Relaxed structures from a DFT study of the reaction SiH4(g) → SiH3* + H* (dissociative adsorption) at the two atoms of one dimer (bare Si and bare Si) on clean Si0.5Ge0.5(001)-2×1

They can include metastable forms and reference structures, such as a clean host or a free molecule. Learned potentials proposed many of the starting structures, and made any amorphous part.

A slab (Ge55H36Si58), relaxed in r2SCAN+rVV10 with the first 64 atoms held:
149
Lattice="15.6879 0 0 0 15.6879 0 0 0 25" pbc="T T F"
H 1.961 0.828 6.032
H 5.883 0.79 6
H 9.805 0.828 6.032
H 13.727 0.79 6
H 1.961 3.094 6.032
H 5.883 3.132 6
H 9.805 3.094 6.032
H 13.727 3.132 6
H 1.961 4.75 6.032
H 5.883 4.75 6.032
H 9.805 4.712 6
H 13.727 4.712 6
H 1.961 7.016 6.032
H 5.883 7.016 6.032
H 9.805 7.054 6
H 13.727 7.054 6
H 1.961 8.634 6
H 5.883 8.634 6
H 9.805 8.634 6
H 13.727 8.672 6.032
H 13.727 10.938 6.032
H 1.961 10.976 6
H 5.883 10.976 6
H 9.805 10.976 6
H 1.961 12.594 6.032
H 5.883 12.594 6.032
H 9.805 12.556 6
H 13.727 12.594 6.032
H 1.961 14.86 6.032
H 5.883 14.86 6.032
H 9.805 14.898 6
H 13.727 14.86 6.032
Si 1.961 1.961 7
Ge 5.883 1.961 7
Si 9.805 1.961 7
Ge 13.727 1.961 7
Si 1.961 5.883 7
Si 5.883 5.883 7
Ge 9.805 5.883 7
Ge 13.727 5.883 7
Ge 1.961 9.805 7
Ge 5.883 9.805 7
Ge 9.805 9.805 7
Si 13.727 9.805 7
Si 1.961 13.727 7
Si 5.883 13.727 7
Ge 9.805 13.727 7
Si 13.727 13.727 7
Si 0 1.961 8.387
Ge 3.922 1.961 8.387
Si 7.844 1.961 8.387
Ge 11.766 1.961 8.387
Ge 0 5.883 8.387
Si 3.922 5.883 8.387
Ge 7.844 5.883 8.387
Ge 11.766 5.883 8.387
Ge 0 9.805 8.387
Si 3.922 9.805 8.387
Si 7.844 9.805 8.387
Si 11.766 9.805 8.387
Ge 0 13.727 8.387
Ge 3.922 13.727 8.387
Si 7.844 13.727 8.387
Si 11.766 13.727 8.387
Si 7.823 0.001 9.732
Si 3.978 3.946 9.731
Si 7.858 11.763 9.716
Si 11.797 11.767 9.717
Ge 3.907 -0.001 9.817
Si 15.627 0.03 9.757
Ge 7.834 3.896 9.779
Si 11.85 3.922 9.763
Ge 15.648 3.891 9.788
Ge 3.903 7.846 9.765
Si 15.654 7.843 9.766
Ge 7.808 7.871 9.792
Ge 11.765 7.879 9.791
Ge 3.965 11.736 9.779
Si 15.684 11.767 9.762
Ge 11.782 15.654 9.803
Si 1.956 11.743 11.037
Si 9.826 11.773 10.997
Si 1.879 0.031 11.065
Ge 2.025 3.886 11.06
Ge 9.881 3.888 11.065
Si 1.899 7.876 11.06
Si 9.78 7.902 11.102
Si 9.753 15.665 11.067
Si 13.737 0.001 11.231
Si 13.72 3.897 11.235
Ge 13.742 7.867 11.247
Ge 5.96 11.752 11.233
Ge 13.743 11.777 11.203
Ge 5.903 15.681 11.245
Ge 5.868 3.924 11.251
Ge 5.844 7.855 11.28
Si 1.961 1.934 12.426
Si 9.803 1.912 12.392
Ge 1.948 5.902 12.421
Ge 9.822 5.915 12.421
Si 1.945 9.823 12.369
Si 9.806 9.867 12.373
Ge 1.943 13.722 12.383
Si 9.789 13.695 12.35
Si 13.703 1.953 12.599
Si 13.762 13.75 12.623
Ge 5.838 1.958 12.726
Ge 5.87 5.883 12.745
Ge 13.744 5.856 12.689
Si 13.757 9.829 12.655
Ge 5.911 13.711 12.723
Ge 5.884 9.814 12.754
Ge 0.039 1.892 13.926
Ge 11.683 2.103 13.936
Si 0.105 9.744 13.887
Si 3.744 9.899 13.93
Ge 11.688 9.901 13.919
Ge 11.689 13.584 13.876
Si 0.055 13.824 13.949
Si 8.009 13.805 13.949
Ge 7.98 1.824 13.959
Si 3.757 2.033 13.975
Si 0.092 6.009 13.988
Ge 7.972 6.032 14.031
Si 8.008 9.742 13.957
Si 3.811 13.569 13.958
Ge 3.807 5.766 14.099
Ge 11.695 5.751 14.07
Si 0.928 3.954 14.706
Si 10.78 7.843 14.691
Si 2.868 7.862 14.693
Si 0.95 11.793 14.65
Si 8.886 11.775 14.695
Ge 10.781 15.672 14.717
Ge 2.928 15.629 14.758
Ge 8.869 3.917 14.925
Si 0.628 7.906 15.333
Si 8.568 7.937 15.423
Si 8.489 15.626 15.428
Ge 3.239 11.737 15.503
Ge 0.525 15.668 15.541
Ge 3.195 3.832 15.587
Si 11.243 3.879 15.566
Ge 11.183 11.763 15.552
H 6.073 2.646 16.533
H 6.102 5.099 16.727
H 8.153 3.837 16.821
Si 6.67 3.821 17.2
H 6.63 3.703 18.675

A slab (Ge55H36Si58), relaxed in r2SCAN+rVV10 with the first 64 atoms held:
149
Lattice="15.6879 0 0 0 15.6879 0 0 0 25" pbc="T T F"
H 1.961 0.828 6.032
H 5.883 0.79 6
H 9.805 0.828 6.032
H 13.727 0.79 6
H 1.961 3.094 6.032
H 5.883 3.132 6
H 9.805 3.094 6.032
H 13.727 3.132 6
H 1.961 4.75 6.032
H 5.883 4.75 6.032
H 9.805 4.712 6
H 13.727 4.712 6
H 1.961 7.016 6.032
H 5.883 7.016 6.032
H 9.805 7.054 6
H 13.727 7.054 6
H 1.961 8.634 6
H 5.883 8.634 6
H 9.805 8.634 6
H 13.727 8.672 6.032
H 13.727 10.938 6.032
H 1.961 10.976 6
H 5.883 10.976 6
H 9.805 10.976 6
H 1.961 12.594 6.032
H 5.883 12.594 6.032
H 9.805 12.556 6
H 13.727 12.594 6.032
H 1.961 14.86 6.032
H 5.883 14.86 6.032
H 9.805 14.898 6
H 13.727 14.86 6.032
Si 1.961 1.961 7
Ge 5.883 1.961 7
Si 9.805 1.961 7
Ge 13.727 1.961 7
Si 1.961 5.883 7
Si 5.883 5.883 7
Ge 9.805 5.883 7
Ge 13.727 5.883 7
Ge 1.961 9.805 7
Ge 5.883 9.805 7
Ge 9.805 9.805 7
Si 13.727 9.805 7
Si 1.961 13.727 7
Si 5.883 13.727 7
Ge 9.805 13.727 7
Si 13.727 13.727 7
Si 0 1.961 8.387
Ge 3.922 1.961 8.387
Si 7.844 1.961 8.387
Ge 11.766 1.961 8.387
Ge 0 5.883 8.387
Si 3.922 5.883 8.387
Ge 7.844 5.883 8.387
Ge 11.766 5.883 8.387
Ge 0 9.805 8.387
Si 3.922 9.805 8.387
Si 7.844 9.805 8.387
Si 11.766 9.805 8.387
Ge 0 13.727 8.387
Ge 3.922 13.727 8.387
Si 7.844 13.727 8.387
Si 11.766 13.727 8.387
Si 7.825 0 9.73
Si 3.979 3.947 9.731
Si 7.857 11.763 9.713
Si 11.8 11.767 9.714
Si 15.627 0.03 9.758
Ge 7.836 3.897 9.781
Si 11.847 3.922 9.769
Ge 15.646 3.891 9.789
Ge 3.903 7.846 9.765
Si 15.654 7.843 9.767
Ge 7.81 7.872 9.791
Ge 11.767 7.873 9.789
Ge 3.962 11.736 9.777
Si 15.682 11.767 9.762
Ge 3.908 15.686 9.818
Ge 11.784 15.659 9.803
Si 1.953 11.74 11.034
Si 9.827 11.772 10.985
Si 1.879 0.027 11.067
Ge 2.025 3.885 11.058
Ge 9.877 3.885 11.08
Si 1.899 7.876 11.06
Si 9.784 7.896 11.097
Si 9.756 15.667 11.065
Si 13.737 0.004 11.234
Si 13.719 3.897 11.242
Ge 13.741 7.866 11.248
Ge 5.957 11.751 11.227
Ge 13.742 11.779 11.204
Ge 5.904 15.68 11.242
Ge 5.871 3.927 11.253
Ge 5.845 7.86 11.279
Si 9.786 13.695 12.33
Si 1.962 1.932 12.423
Si 9.794 1.907 12.408
Ge 1.951 5.902 12.42
Ge 9.82 5.914 12.435
Si 1.941 9.825 12.37
Si 9.806 9.862 12.35
Ge 1.938 13.715 12.383
Si 13.71 1.955 12.611
Si 13.75 13.753 12.623
Ge 5.838 1.956 12.722
Ge 5.871 5.89 12.744
Ge 13.752 5.857 12.698
Si 13.747 9.827 12.654
Ge 5.912 13.708 12.718
Ge 5.886 9.819 12.754
Ge 0.051 1.906 13.934
Ge 11.682 2.08 13.946
Si 0.096 9.74 13.883
Si 8.037 9.755 13.912
Si 3.741 9.903 13.929
Ge 11.674 9.912 13.911
Ge 11.672 13.569 13.868
Si 0.045 13.836 13.948
Si 8.032 13.793 13.907
Ge 7.955 1.818 13.994
Si 3.761 2.04 13.968
Si 0.103 6.012 13.998
Si 3.81 13.572 13.953
Ge 3.81 5.77 14.095
Ge 11.7 5.77 14.081
Ge 7.95 6.047 14.068
Si 0.917 11.797 14.645
Si 0.958 3.963 14.722
Si 2.867 7.864 14.691
Si 10.771 7.86 14.694
Ge 10.762 15.653 14.716
Si 8.804 11.776 14.846
Ge 2.937 15.637 14.751
Ge 8.881 3.924 14.853
Si 0.63 7.912 15.342
Si 8.557 7.978 15.416
Si 8.473 15.589 15.423
Si 11.193 3.88 15.519
Ge 3.204 11.743 15.489
Ge 0.541 15.674 15.541
Ge 3.236 3.835 15.597
Ge 11.199 11.762 15.579
H 6.089 10.538 16.21
H 6.085 13.028 16.317
H 8.165 11.777 16.498
Si 6.628 11.759 16.834
H 6.65 11.696 18.313

A slab (Ge55H36Si58), relaxed in r2SCAN+rVV10 with the first 64 atoms held:
149
Lattice="15.6879 0 0 0 15.6879 0 0 0 25" pbc="T T F"
H 1.961 0.828 6.032
H 5.883 0.79 6
H 9.805 0.828 6.032
H 13.727 0.79 6
H 1.961 3.094 6.032
H 5.883 3.132 6
H 9.805 3.094 6.032
H 13.727 3.132 6
H 1.961 4.75 6.032
H 5.883 4.75 6.032
H 9.805 4.712 6
H 13.727 4.712 6
H 1.961 7.016 6.032
H 5.883 7.016 6.032
H 9.805 7.054 6
H 13.727 7.054 6
H 1.961 8.634 6
H 5.883 8.634 6
H 9.805 8.634 6
H 13.727 8.672 6.032
H 13.727 10.938 6.032
H 1.961 10.976 6
H 5.883 10.976 6
H 9.805 10.976 6
H 1.961 12.594 6.032
H 5.883 12.594 6.032
H 9.805 12.556 6
H 13.727 12.594 6.032
H 1.961 14.86 6.032
H 5.883 14.86 6.032
H 9.805 14.898 6
H 13.727 14.86 6.032
Si 1.961 1.961 7
Ge 5.883 1.961 7
Si 9.805 1.961 7
Ge 13.727 1.961 7
Si 1.961 5.883 7
Si 5.883 5.883 7
Ge 9.805 5.883 7
Ge 13.727 5.883 7
Ge 1.961 9.805 7
Ge 5.883 9.805 7
Ge 9.805 9.805 7
Si 13.727 9.805 7
Si 1.961 13.727 7
Si 5.883 13.727 7
Ge 9.805 13.727 7
Si 13.727 13.727 7
Si 0 1.961 8.387
Ge 3.922 1.961 8.387
Si 7.844 1.961 8.387
Ge 11.766 1.961 8.387
Ge 0 5.883 8.387
Si 3.922 5.883 8.387
Ge 7.844 5.883 8.387
Ge 11.766 5.883 8.387
Ge 0 9.805 8.387
Si 3.922 9.805 8.387
Si 7.844 9.805 8.387
Si 11.766 9.805 8.387
Ge 0 13.727 8.387
Ge 3.922 13.727 8.387
Si 7.844 13.727 8.387
Si 11.766 13.727 8.387
Si 7.824 0 9.732
Si 3.98 3.946 9.732
Si 7.857 11.763 9.714
Si 11.799 11.767 9.713
Si 15.626 0.029 9.757
Ge 7.835 3.896 9.782
Si 11.846 3.922 9.768
Ge 15.646 3.891 9.789
Ge 3.904 7.846 9.765
Si 15.654 7.843 9.767
Ge 7.81 7.872 9.791
Ge 11.766 7.873 9.788
Ge 3.964 11.737 9.778
Si 15.683 11.767 9.762
Ge 3.908 15.686 9.818
Ge 11.783 15.66 9.801
Si 1.955 11.74 11.035
Si 9.828 11.774 10.986
Si 1.879 0.027 11.066
Ge 2.025 3.884 11.058
Ge 9.877 3.885 11.079
Si 1.899 7.876 11.06
Si 9.784 7.896 11.097
Si 9.756 15.667 11.067
Si 13.735 0.005 11.231
Si 13.718 3.899 11.239
Ge 13.741 7.866 11.247
Ge 5.958 11.754 11.231
Ge 13.741 11.777 11.2
Ge 5.905 15.679 11.245
Ge 5.87 3.924 11.256
Ge 5.845 7.859 11.28
Si 9.789 13.697 12.334
Si 1.961 1.93 12.423
Si 9.795 1.908 12.409
Ge 1.95 5.901 12.419
Ge 9.819 5.913 12.435
Si 1.942 9.824 12.37
Si 9.804 9.863 12.35
Ge 1.939 13.716 12.384
Si 13.709 1.957 12.605
Si 13.749 13.751 12.617
Ge 5.838 1.953 12.729
Ge 5.871 5.889 12.745
Ge 13.751 5.857 12.697
Si 13.746 9.827 12.651
Ge 5.913 13.709 12.726
Ge 5.887 9.819 12.754
Ge 0.047 1.906 13.928
Ge 11.684 2.086 13.944
Si 0.095 9.74 13.881
Si 8.037 9.756 13.913
Si 3.742 9.901 13.931
Ge 11.674 9.912 13.91
Ge 11.678 13.569 13.87
Si 0.04 13.833 13.942
Si 8.038 13.795 13.914
Ge 7.96 1.816 13.998
Si 3.756 2.034 13.972
Si 0.102 6.011 13.997
Si 3.806 13.574 13.959
Ge 3.809 5.768 14.096
Ge 11.7 5.769 14.08
Ge 7.951 6.046 14.068
Si 0.914 11.797 14.644
Si 0.955 3.961 14.72
Si 2.866 7.862 14.691
Si 10.771 7.86 14.691
Ge 10.781 15.656 14.721
Si 8.807 11.776 14.849
Ge 2.918 15.634 14.759
Ge 8.883 3.924 14.855
Si 0.628 7.912 15.339
Si 8.558 7.977 15.417
Si 8.49 15.59 15.427
Si 11.196 3.881 15.522
Ge 3.2 11.741 15.49
Ge 0.512 15.672 15.538
Ge 3.231 3.833 15.597
Ge 11.204 11.761 15.58
H 6.073 10.537 16.249
H 6.084 13.026 16.319
H 8.159 11.768 16.503
Si 6.626 11.763 16.85
H 6.651 11.721 18.329
